Relaxed structures from a DFT study of SiCl3 adsorbed on Ir(111)

They can include metastable forms and reference structures, such as a clean host or a free molecule. Learned potentials proposed many of the starting structures, and made any amorphous part.

A slab (Cl3Ir96Si), relaxed in rev-vdW-DF2 with the first 64 atoms held:
100
Lattice="10.9144 0 0 -5.4572 9.4522 0 0 0 27.5" pbc="T T F"
Ir 1.364 0.788 6
Ir 4.093 0.788 6
Ir 6.822 0.788 6
Ir 9.55 0.788 6
Ir 0 3.151 6
Ir 2.729 3.151 6
Ir 5.457 3.151 6
Ir 8.186 3.151 6
Ir -1.364 5.514 6
Ir 1.364 5.514 6
Ir 4.093 5.514 6
Ir 6.822 5.514 6
Ir -2.729 7.877 6
Ir 0 7.877 6
Ir 2.729 7.877 6
Ir 5.457 7.877 6
Ir 0 0 8.228
Ir 2.729 0 8.228
Ir 5.457 0 8.228
Ir 8.186 0 8.228
Ir -1.364 2.363 8.228
Ir 1.364 2.363 8.228
Ir 4.093 2.363 8.228
Ir 6.822 2.363 8.228
Ir -2.729 4.726 8.228
Ir 0 4.726 8.228
Ir 2.729 4.726 8.228
Ir 5.457 4.726 8.228
Ir -4.093 7.089 8.228
Ir -1.364 7.089 8.228
Ir 1.364 7.089 8.228
Ir 4.093 7.089 8.228
Ir 0 1.575 10.456
Ir 2.729 1.575 10.456
Ir 5.457 1.575 10.456
Ir 8.186 1.575 10.456
Ir -1.364 3.938 10.456
Ir 1.364 3.938 10.456
Ir 4.093 3.938 10.456
Ir 6.822 3.938 10.456
Ir -2.729 6.301 10.456
Ir 0 6.301 10.456
Ir 2.729 6.301 10.456
Ir 5.457 6.301 10.456
Ir -4.093 8.665 10.456
Ir -1.364 8.665 10.456
Ir 1.364 8.665 10.456
Ir 4.093 8.665 10.456
Ir 1.364 0.788 12.684
Ir 4.093 0.788 12.684
Ir 6.822 0.788 12.684
Ir 9.55 0.788 12.684
Ir 0 3.151 12.684
Ir 2.729 3.151 12.684
Ir 5.457 3.151 12.684
Ir 8.186 3.151 12.684
Ir -1.364 5.514 12.684
Ir 1.364 5.514 12.684
Ir 4.093 5.514 12.684
Ir 6.822 5.514 12.684
Ir -2.729 7.877 12.684
Ir 0 7.877 12.684
Ir 2.729 7.877 12.684
Ir 5.457 7.877 12.684
Ir 2.735 0.007 14.897
Ir 5.46 0.007 14.9
Ir -1.36 2.361 14.896
Ir 1.374 2.365 14.894
Ir 4.1 2.373 14.902
Ir 6.822 2.365 14.892
Ir 0.01 4.723 14.897
Ir 2.739 4.725 14.916
Ir 5.454 4.723 14.919
Ir 8.182 4.722 14.898
Ir -1.361 7.091 14.887
Ir 1.377 7.082 14.912
Ir 6.816 7.08 14.911
Ir 2.734 9.446 14.895
Ir 5.46 9.446 14.894
Ir 4.098 7.066 14.953
Ir 0.012 1.568 17.08
Ir 2.736 1.565 17.078
Ir 5.473 1.562 17.078
Ir 8.199 1.569 17.079
Ir -1.351 3.931 17.078
Ir 1.343 3.912 17.071
Ir 6.868 3.91 17.073
Ir -2.691 6.299 17.067
Ir -0.016 6.298 17.068
Ir 2.698 6.324 17.142
Ir 5.508 6.322 17.137
Ir -4.074 8.679 17.075
Ir -1.354 8.662 17.076
Ir 1.368 8.68 17.075
Ir 4.105 8.694 17.08
Ir 4.105 3.914 17.186
Si 4.101 4.616 19.342
Cl 2.506 6.047 19.684
Cl 5.704 6.039 19.685
Cl 4.095 3.44 21.027

A slab (Cl3Ir96Si), relaxed in rev-vdW-DF2 with the first 64 atoms held:
100
Lattice="10.9144 0 0 -5.4572 9.4522 0 0 0 27.5" pbc="T T F"
Ir 1.364 0.788 6
Ir 4.093 0.788 6
Ir 6.822 0.788 6
Ir 9.55 0.788 6
Ir 0 3.151 6
Ir 2.729 3.151 6
Ir 5.457 3.151 6
Ir 8.186 3.151 6
Ir -1.364 5.514 6
Ir 1.364 5.514 6
Ir 4.093 5.514 6
Ir 6.822 5.514 6
Ir -2.729 7.877 6
Ir 0 7.877 6
Ir 2.729 7.877 6
Ir 5.457 7.877 6
Ir 0 0 8.228
Ir 2.729 0 8.228
Ir 5.457 0 8.228
Ir 8.186 0 8.228
Ir -1.364 2.363 8.228
Ir 1.364 2.363 8.228
Ir 4.093 2.363 8.228
Ir 6.822 2.363 8.228
Ir -2.729 4.726 8.228
Ir 0 4.726 8.228
Ir 2.729 4.726 8.228
Ir 5.457 4.726 8.228
Ir -4.093 7.089 8.228
Ir -1.364 7.089 8.228
Ir 1.364 7.089 8.228
Ir 4.093 7.089 8.228
Ir 0 1.575 10.456
Ir 2.729 1.575 10.456
Ir 5.457 1.575 10.456
Ir 8.186 1.575 10.456
Ir -1.364 3.938 10.456
Ir 1.364 3.938 10.456
Ir 4.093 3.938 10.456
Ir 6.822 3.938 10.456
Ir -2.729 6.301 10.456
Ir 0 6.301 10.456
Ir 2.729 6.301 10.456
Ir 5.457 6.301 10.456
Ir -4.093 8.665 10.456
Ir -1.364 8.665 10.456
Ir 1.364 8.665 10.456
Ir 4.093 8.665 10.456
Ir 1.364 0.788 12.684
Ir 4.093 0.788 12.684
Ir 6.822 0.788 12.684
Ir 9.55 0.788 12.684
Ir 0 3.151 12.684
Ir 2.729 3.151 12.684
Ir 5.457 3.151 12.684
Ir 8.186 3.151 12.684
Ir -1.364 5.514 12.684
Ir 1.364 5.514 12.684
Ir 4.093 5.514 12.684
Ir 6.822 5.514 12.684
Ir -2.729 7.877 12.684
Ir 0 7.877 12.684
Ir 2.729 7.877 12.684
Ir 5.457 7.877 12.684
Ir 8.196 -0.001 14.9
Ir 1.359 2.348 14.922
Ir -1.35 2.353 14.925
Ir 4.09 2.354 14.897
Ir 6.827 2.363 14.896
Ir -2.725 4.73 14.905
Ir 0.004 4.721 14.897
Ir 2.732 4.721 14.896
Ir 5.464 4.732 14.9
Ir -4.088 7.095 14.901
Ir -1.365 7.092 14.898
Ir 1.366 7.087 14.898
Ir 4.103 7.091 14.894
Ir -2.737 9.446 14.905
Ir -0.003 9.447 14.904
Ir -5.45 9.45 14.919
Ir 2.771 1.583 17.073
Ir 5.471 1.572 17.079
Ir 8.173 1.569 17.079
Ir 4.106 3.933 17.081
Ir 6.83 3.932 17.081
Ir -1.359 3.952 17.079
Ir 1.384 3.953 17.075
Ir -2.713 6.287 17.081
Ir 0.012 6.296 17.081
Ir 2.738 6.292 17.08
Ir 5.463 6.284 17.077
Ir 4.071 8.643 17.075
Ir -1.336 8.658 17.082
Ir 1.377 8.656 17.08
Ir -0.001 1.591 17.152
Ir -4.073 8.645 17.186
Si -4.263 8.96 19.44
Cl 0.09 1.413 19.645
Cl 5.498 7.663 20.567
Cl -2.569 9.324 20.571

A slab (Cl3Ir96Si), relaxed in rev-vdW-DF2 with the first 64 atoms held:
100
Lattice="10.9144 0 0 -5.4572 9.4522 0 0 0 27.5" pbc="T T F"
Ir 1.364 0.788 6
Ir 4.093 0.788 6
Ir 6.822 0.788 6
Ir 9.55 0.788 6
Ir 0 3.151 6
Ir 2.729 3.151 6
Ir 5.457 3.151 6
Ir 8.186 3.151 6
Ir -1.364 5.514 6
Ir 1.364 5.514 6
Ir 4.093 5.514 6
Ir 6.822 5.514 6
Ir -2.729 7.877 6
Ir 0 7.877 6
Ir 2.729 7.877 6
Ir 5.457 7.877 6
Ir 0 0 8.228
Ir 2.729 0 8.228
Ir 5.457 0 8.228
Ir 8.186 0 8.228
Ir -1.364 2.363 8.228
Ir 1.364 2.363 8.228
Ir 4.093 2.363 8.228
Ir 6.822 2.363 8.228
Ir -2.729 4.726 8.228
Ir 0 4.726 8.228
Ir 2.729 4.726 8.228
Ir 5.457 4.726 8.228
Ir -4.093 7.089 8.228
Ir -1.364 7.089 8.228
Ir 1.364 7.089 8.228
Ir 4.093 7.089 8.228
Ir 0 1.575 10.456
Ir 2.729 1.575 10.456
Ir 5.457 1.575 10.456
Ir 8.186 1.575 10.456
Ir -1.364 3.938 10.456
Ir 1.364 3.938 10.456
Ir 4.093 3.938 10.456
Ir 6.822 3.938 10.456
Ir -2.729 6.301 10.456
Ir 0 6.301 10.456
Ir 2.729 6.301 10.456
Ir 5.457 6.301 10.456
Ir -4.093 8.665 10.456
Ir -1.364 8.665 10.456
Ir 1.364 8.665 10.456
Ir 4.093 8.665 10.456
Ir 1.364 0.788 12.684
Ir 4.093 0.788 12.684
Ir 6.822 0.788 12.684
Ir 9.55 0.788 12.684
Ir 0 3.151 12.684
Ir 2.729 3.151 12.684
Ir 5.457 3.151 12.684
Ir 8.186 3.151 12.684
Ir -1.364 5.514 12.684
Ir 1.364 5.514 12.684
Ir 4.093 5.514 12.684
Ir 6.822 5.514 12.684
Ir -2.729 7.877 12.684
Ir 0 7.877 12.684
Ir 2.729 7.877 12.684
Ir 5.457 7.877 12.684
Ir -1.349 2.348 14.92
Ir 1.358 2.351 14.925
Ir 4.094 2.362 14.894
Ir 6.832 2.356 14.901
Ir -2.724 4.723 14.898
Ir 0.005 4.721 14.897
Ir 2.735 4.729 14.901
Ir 5.46 4.732 14.902
Ir -4.093 7.09 14.893
Ir -1.358 7.088 14.898
Ir 1.374 7.091 14.899
Ir 4.1 7.096 14.903
Ir -2.732 9.45 14.901
Ir 0.009 9.449 14.904
Ir 2.743 9.448 14.903
Ir 5.458 9.449 14.919
Ir 0.021 1.59 17.148
Ir 2.764 1.569 17.078
Ir 5.465 1.573 17.08
Ir 8.166 1.583 17.075
Ir 4.106 3.932 17.08
Ir 6.833 3.933 17.08
Ir -1.359 3.955 17.078
Ir 1.383 3.951 17.079
Ir -2.715 6.294 17.079
Ir 0.013 6.294 17.08
Ir 2.735 6.289 17.081
Ir 5.476 6.28 17.079
Ir -4.047 8.64 17.075
Ir -1.351 8.658 17.082
Ir 1.36 8.656 17.081
Ir 4.096 8.648 17.183
Si 4.291 8.957 19.439
Cl -0.065 1.411 19.645
Cl 5.452 7.66 20.56
Cl 2.597 9.302 20.574

A slab (Cl3Ir96Si), relaxed in rev-vdW-DF2 with the first 64 atoms held:
100
Lattice="10.9144 0 0 -5.4572 9.4522 0 0 0 27.5" pbc="T T F"
Ir 1.364 0.788 6
Ir 4.093 0.788 6
Ir 6.822 0.788 6
Ir 9.55 0.788 6
Ir 0 3.151 6
Ir 2.729 3.151 6
Ir 5.457 3.151 6
Ir 8.186 3.151 6
Ir -1.364 5.514 6
Ir 1.364 5.514 6
Ir 4.093 5.514 6
Ir 6.822 5.514 6
Ir -2.729 7.877 6
Ir 0 7.877 6
Ir 2.729 7.877 6
Ir 5.457 7.877 6
Ir 0 0 8.228
Ir 2.729 0 8.228
Ir 5.457 0 8.228
Ir 8.186 0 8.228
Ir -1.364 2.363 8.228
Ir 1.364 2.363 8.228
Ir 4.093 2.363 8.228
Ir 6.822 2.363 8.228
Ir -2.729 4.726 8.228
Ir 0 4.726 8.228
Ir 2.729 4.726 8.228
Ir 5.457 4.726 8.228
Ir -4.093 7.089 8.228
Ir -1.364 7.089 8.228
Ir 1.364 7.089 8.228
Ir 4.093 7.089 8.228
Ir 0 1.575 10.456
Ir 2.729 1.575 10.456
Ir 5.457 1.575 10.456
Ir 8.186 1.575 10.456
Ir -1.364 3.938 10.456
Ir 1.364 3.938 10.456
Ir 4.093 3.938 10.456
Ir 6.822 3.938 10.456
Ir -2.729 6.301 10.456
Ir 0 6.301 10.456
Ir 2.729 6.301 10.456
Ir 5.457 6.301 10.456
Ir -4.093 8.665 10.456
Ir -1.364 8.665 10.456
Ir 1.364 8.665 10.456
Ir 4.093 8.665 10.456
Ir 1.364 0.788 12.684
Ir 4.093 0.788 12.684
Ir 6.822 0.788 12.684
Ir 9.55 0.788 12.684
Ir 0 3.151 12.684
Ir 2.729 3.151 12.684
Ir 5.457 3.151 12.684
Ir 8.186 3.151 12.684
Ir -1.364 5.514 12.684
Ir 1.364 5.514 12.684
Ir 4.093 5.514 12.684
Ir 6.822 5.514 12.684
Ir -2.729 7.877 12.684
Ir 0 7.877 12.684
Ir 2.729 7.877 12.684
Ir 5.457 7.877 12.684
Ir -1.359 2.356 14.893
Ir 1.364 2.354 14.897
Ir 4.101 2.358 14.885
Ir 6.832 2.356 14.9
Ir -2.727 4.727 14.896
Ir 0.004 4.724 14.894
Ir 2.736 4.731 14.897
Ir 5.463 4.736 14.909
Ir -1.365 7.087 14.896
Ir 1.373 7.087 14.893
Ir 4.102 7.093 14.918
Ir -2.734 9.442 14.909
Ir 0.011 9.447 14.9
Ir 2.741 9.445 14.903
Ir 5.458 9.442 14.919
Ir 6.81 7.096 14.951
Ir 0.01 1.607 17.072
Ir 2.754 1.587 17.066
Ir 5.469 1.568 17.078
Ir 8.195 1.575 17.077
Ir -1.35 3.932 17.079
Ir 1.378 3.931 17.078
Ir 4.096 3.91 17.066
Ir 6.846 3.912 17.075
Ir 5.475 6.244 17.138
Ir -2.685 6.276 17.081
Ir 0.012 6.292 17.079
Ir 2.706 6.277 17.072
Ir -4.035 8.678 17.138
Ir -1.329 8.656 17.075
Ir 1.369 8.657 17.077
Ir 4.086 8.668 17.192
Si 4.708 8.311 19.343
Cl 5.139 6.213 19.69
Cl -4.172 8.98 19.688
Cl 3.69 8.905 21.027

A slab (Cl3Ir96Si), relaxed in rev-vdW-DF2 with the first 64 atoms held:
100
Lattice="10.9144 0 0 -5.4572 9.4522 0 0 0 27.5" pbc="T T F"
Ir 1.364 0.788 6
Ir 4.093 0.788 6
Ir 6.822 0.788 6
Ir 9.55 0.788 6
Ir 0 3.151 6
Ir 2.729 3.151 6
Ir 5.457 3.151 6
Ir 8.186 3.151 6
Ir -1.364 5.514 6
Ir 1.364 5.514 6
Ir 4.093 5.514 6
Ir 6.822 5.514 6
Ir -2.729 7.877 6
Ir 0 7.877 6
Ir 2.729 7.877 6
Ir 5.457 7.877 6
Ir 0 0 8.228
Ir 2.729 0 8.228
Ir 5.457 0 8.228
Ir 8.186 0 8.228
Ir -1.364 2.363 8.228
Ir 1.364 2.363 8.228
Ir 4.093 2.363 8.228
Ir 6.822 2.363 8.228
Ir -2.729 4.726 8.228
Ir 0 4.726 8.228
Ir 2.729 4.726 8.228
Ir 5.457 4.726 8.228
Ir -4.093 7.089 8.228
Ir -1.364 7.089 8.228
Ir 1.364 7.089 8.228
Ir 4.093 7.089 8.228
Ir 0 1.575 10.456
Ir 2.729 1.575 10.456
Ir 5.457 1.575 10.456
Ir 8.186 1.575 10.456
Ir -1.364 3.938 10.456
Ir 1.364 3.938 10.456
Ir 4.093 3.938 10.456
Ir 6.822 3.938 10.456
Ir -2.729 6.301 10.456
Ir 0 6.301 10.456
Ir 2.729 6.301 10.456
Ir 5.457 6.301 10.456
Ir -4.093 8.665 10.456
Ir -1.364 8.665 10.456
Ir 1.364 8.665 10.456
Ir 4.093 8.665 10.456
Ir 1.364 0.788 12.684
Ir 4.093 0.788 12.684
Ir 6.822 0.788 12.684
Ir 9.55 0.788 12.684
Ir 0 3.151 12.684
Ir 2.729 3.151 12.684
Ir 5.457 3.151 12.684
Ir 8.186 3.151 12.684
Ir -1.364 5.514 12.684
Ir 1.364 5.514 12.684
Ir 4.093 5.514 12.684
Ir 6.822 5.514 12.684
Ir -2.729 7.877 12.684
Ir 0 7.877 12.684
Ir 2.729 7.877 12.684
Ir 5.457 7.877 12.684
Ir 2.738 0.009 14.905
Ir 5.457 0.012 14.919
Ir 8.187 -0.001 14.899
Ir -1.356 2.359 14.905
Ir 1.374 2.358 14.903
Ir 4.095 2.356 14.919
Ir 6.813 2.354 14.924
Ir -2.725 4.72 14.894
Ir 0.008 4.719 14.902
Ir 2.733 4.718 14.895
Ir 5.458 4.715 14.9
Ir -4.086 7.093 14.902
Ir -1.36 7.096 14.898
Ir 1.368 7.088 14.897
Ir 4.099 7.088 14.897
Ir -5.446 9.451 14.898
Ir 0.004 1.566 17.08
Ir 8.22 1.566 17.079
Ir -1.354 3.934 17.082
Ir 1.367 3.944 17.079
Ir 6.843 3.949 17.076
Ir 4.105 3.968 17.075
Ir -2.715 6.29 17.08
Ir 0.012 6.293 17.08
Ir 2.742 6.297 17.077
Ir 5.471 6.295 17.082
Ir -4.089 8.645 17.08
Ir -1.354 8.623 17.073
Ir 1.39 8.638 17.077
Ir 4.105 8.655 17.082
Ir 2.724 1.567 17.188
Ir 5.496 1.567 17.151
Si 3.105 1.566 19.441
Cl 5.306 1.567 19.645
Cl 2.566 3.215 20.569
Cl -2.89 9.371 20.571
